Relaxed structures: I4/m Zr5Te4(110) on P63/mmc La(0001)

5 cells of Zr5Te4(110) on 12 of La(0001), with [1-13] along [5-4-10]; the film is strained by +4.0% and −4.9% in the plane and +0.7% along its normal. The learned potential PET-MAD placed the film on the substrate, for up to three pairs of terminations. DFT then relaxed up to 6 Å on each side of the interface, with the rest of the substrate held and the rest of the film rigid, and the same atoms of each slab alone.

The interface (48 La, 40 Te and 50 Zr atoms), relaxed in r2SCAN+rVV10:
138
Lattice="-1.8751 9.7435 0 -15.0011 0 0 0 0 38.4" pbc="T T F"
La -14.997 2.159 7.173
La -11.247 2.159 7.173
La -7.496 2.159 7.173
La -3.746 2.159 7.173
La -13.122 5.407 7.173
La -9.372 5.407 7.173
La -5.621 5.407 7.173
La -1.871 5.407 7.173
La -14.997 8.655 7.173
La -11.247 8.655 7.173
La -7.496 8.655 7.173
La -3.746 8.655 7.173
La -13.114 3.236 9.942
La -9.364 3.236 9.942
La -5.613 3.236 9.942
La -1.863 3.236 9.942
La -14.989 6.484 9.942
La -11.239 6.484 9.942
La -7.489 6.484 9.942
La -3.738 6.484 9.942
La -16.864 9.732 9.942
La -13.114 9.732 9.942
La -9.364 9.732 9.942
La -5.613 9.732 9.942
La -9.522 0.925 12.77
La -9.57 7.645 12.828
La -5.582 7.767 12.758
La -15.257 4.315 12.865
La -13.124 7.476 12.909
La -13.153 1.009 12.985
La -7.679 4.29 12.994
La -11.418 4.42 12.976
La -1.907 1.148 13.114
La -5.869 1.163 13.086
La -4.117 4.379 13.144
La -1.881 7.588 13.056
La -7.332 6.75 15.252
La -9.876 2.44 15.523
La -3.881 6.904 15.749
La -13.493 3.263 15.769
La -3.987 0.478 15.892
La -14.729 6.282 15.886
La -9.485 9.453 15.883
La -2.253 3.431 15.965
La -13.222 9.362 16.139
La -0.028 0.072 16.536
La -10.467 5.801 16.508
La -6.463 3.666 16.738
Te -6.077 1.034 18.484
Te -12.881 5.101 18.474
Zr -7.136 7.869 18.47
Te -4.51 9.027 18.515
Zr -8.926 0.486 18.638
Zr -12.022 2.204 18.617
Te -9.382 3.4 18.568
Te -16.269 7.195 18.553
Zr -15.658 4.298 18.656
Zr -3.945 6.086 18.705
Te -3.228 3.291 19.279
Te -9.897 7.382 19.289
Te -14.756 1.527 19.366
Te -13.337 9.183 19.407
Te -6.566 5.273 19.511
Zr -10.862 4.929 20.648
Zr -4.085 0.878 20.678
Zr -7.39 2.753 20.655
Zr -14.206 6.714 20.658
Zr -2.564 8.794 20.681
Zr -10.255 1.73 21.077
Zr -13.607 3.681 21.1
Zr -2.029 5.607 21.079
Zr -5.332 7.54 21.087
Zr -8.716 9.483 21.1
Zr -1.424 2.501 21.528
Zr -11.505 8.318 21.535
Zr -13.049 0.582 21.56
Zr -4.748 4.376 21.561
Zr -8.204 6.462 21.556
Te -9.065 3.937 22.798
Te -15.816 7.825 22.842
Te -2.314 0.038 22.873
Te -5.67 1.952 22.895
Te -12.444 5.889 22.885
Zr -8.335 1.138 23.6
Zr -11.71 3.087 23.6
Zr -15.085 5.035 23.6
Zr -3.459 6.984 23.6
Zr -6.835 8.933 23.6
Te -11.04 0.186 23.656
Te -14.415 2.135 23.656
Te -2.789 4.083 23.656
Te -6.164 6.032 23.656
Te -9.54 7.981 23.656
Te -4.384 0.341 26.233
Te -7.759 2.29 26.233
Te -11.134 4.239 26.233
Te -14.509 6.187 26.233
Te -2.884 8.136 26.233
Zr -10.46 1.338 26.287
Zr -13.835 3.287 26.287
Zr -2.21 5.235 26.287
Zr -5.585 7.184 26.287
Zr -8.96 9.133 26.287
Te -13.092 0.48 27.034
Te -1.466 2.429 27.034
Te -4.841 4.377 27.034
Te -8.217 6.326 27.034
Te -11.592 8.275 27.034
Zr -5.758 1.9 28.337
Zr -9.133 3.849 28.337
Zr -12.509 5.798 28.337
Zr -15.884 7.746 28.337
Zr -4.258 9.695 28.337
Zr -8.55 0.763 28.746
Zr -11.926 2.712 28.746
Zr -15.301 4.66 28.746
Zr -3.675 6.609 28.746
Zr -7.05 8.558 28.746
Zr -14.72 1.572 29.25
Zr -3.094 3.52 29.25
Zr -6.469 5.469 29.25
Zr -9.844 7.418 29.25
Zr -13.22 9.367 29.25
Te -3.979 1.035 30.552
Te -7.354 2.983 30.552
Te -10.73 4.932 30.552
Te -14.105 6.881 30.552
Te -2.479 8.829 30.552
Zr -6.656 0.169 31.011
Zr -10.031 2.117 31.011
Zr -13.406 4.066 31.011
Zr -1.781 6.015 31.011
Zr -5.156 7.963 31.011
Te -12.727 1.236 31.36
Te -1.101 3.184 31.36
Te -4.476 5.133 31.36
Te -7.851 7.082 31.36
Te -11.227 9.03 31.36

The strained slab of I4/m Zr5Te4(110) alone (40 Te and 50 Zr atoms), relaxed in r2SCAN+rVV10:
90
Lattice="-1.8751 9.7435 0 -15.0011 0 0 0 0 25.92" pbc="T T F"
Te -6.183 1.276 6.553
Te -9.559 3.225 6.553
Te -12.934 5.173 6.553
Te -16.309 7.122 6.553
Te -4.683 9.071 6.553
Zr -8.875 0.385 6.904
Zr -12.25 2.334 6.904
Zr -15.625 4.282 6.904
Zr -4 6.232 6.904
Zr -7.375 8.18 6.904
Te -14.917 1.474 7.346
Te -3.291 3.423 7.345
Te -6.666 5.372 7.346
Te -10.042 7.321 7.345
Te -13.417 9.269 7.346
Zr -4.168 0.98 8.667
Zr -7.543 2.929 8.667
Zr -10.918 4.878 8.667
Zr -14.293 6.826 8.667
Zr -2.667 8.775 8.667
Zr -10.355 1.737 9.159
Zr -13.73 3.686 9.159
Zr -2.104 5.635 9.159
Zr -5.48 7.583 9.159
Zr -8.855 9.532 9.159
Zr -13.144 0.572 9.555
Zr -1.518 2.521 9.555
Zr -4.893 4.469 9.555
Zr -8.269 6.418 9.555
Zr -11.644 8.367 9.555
Te -2.421 0.067 10.868
Te -5.796 2.015 10.869
Te -9.171 3.964 10.868
Te -12.546 5.913 10.869
Te -15.921 7.861 10.868
Zr -8.438 1.163 11.627
Zr -11.814 3.112 11.627
Zr -15.189 5.061 11.627
Zr -3.563 7.009 11.627
Zr -6.938 8.958 11.627
Te -11.143 0.211 11.683
Te -14.519 2.16 11.683
Te -2.893 4.109 11.683
Te -6.268 6.057 11.683
Te -9.643 8.006 11.683
Te -4.487 0.366 14.261
Zr -10.564 1.363 14.314
Te -7.863 2.315 14.261
Zr -13.939 3.312 14.314
Te -11.238 4.264 14.261
Zr -2.313 5.261 14.314
Te -14.613 6.213 14.261
Zr -5.689 7.21 14.314
Te -2.987 8.161 14.261
Zr -9.064 9.158 14.314
Te -13.196 0.505 15.061
Te -1.57 2.454 15.061
Te -4.945 4.403 15.061
Te -8.32 6.351 15.061
Te -11.696 8.3 15.061
Zr -5.862 1.926 16.364
Zr -9.237 3.874 16.364
Zr -12.612 5.823 16.364
Zr -15.987 7.772 16.364
Zr -4.362 9.72 16.364
Zr -8.654 0.788 16.773
Zr -12.029 2.737 16.773
Zr -15.405 4.686 16.773
Zr -3.779 6.634 16.773
Zr -7.154 8.583 16.773
Zr -14.823 1.597 17.277
Zr -3.198 3.546 17.277
Zr -6.573 5.495 17.277
Zr -9.948 7.443 17.277
Zr -13.323 9.392 17.277
Te -4.083 1.06 18.58
Te -7.458 3.009 18.58
Te -10.833 4.957 18.58
Te -14.209 6.906 18.58
Te -2.583 8.855 18.58
Zr -6.76 0.194 19.038
Zr -10.135 2.143 19.038
Zr -13.51 4.091 19.038
Zr -1.884 6.04 19.038
Zr -5.26 7.989 19.038
Te -12.83 1.261 19.388
Te -1.205 3.21 19.388
Te -4.58 5.159 19.388
Te -7.955 7.107 19.388
Te -11.33 9.056 19.388
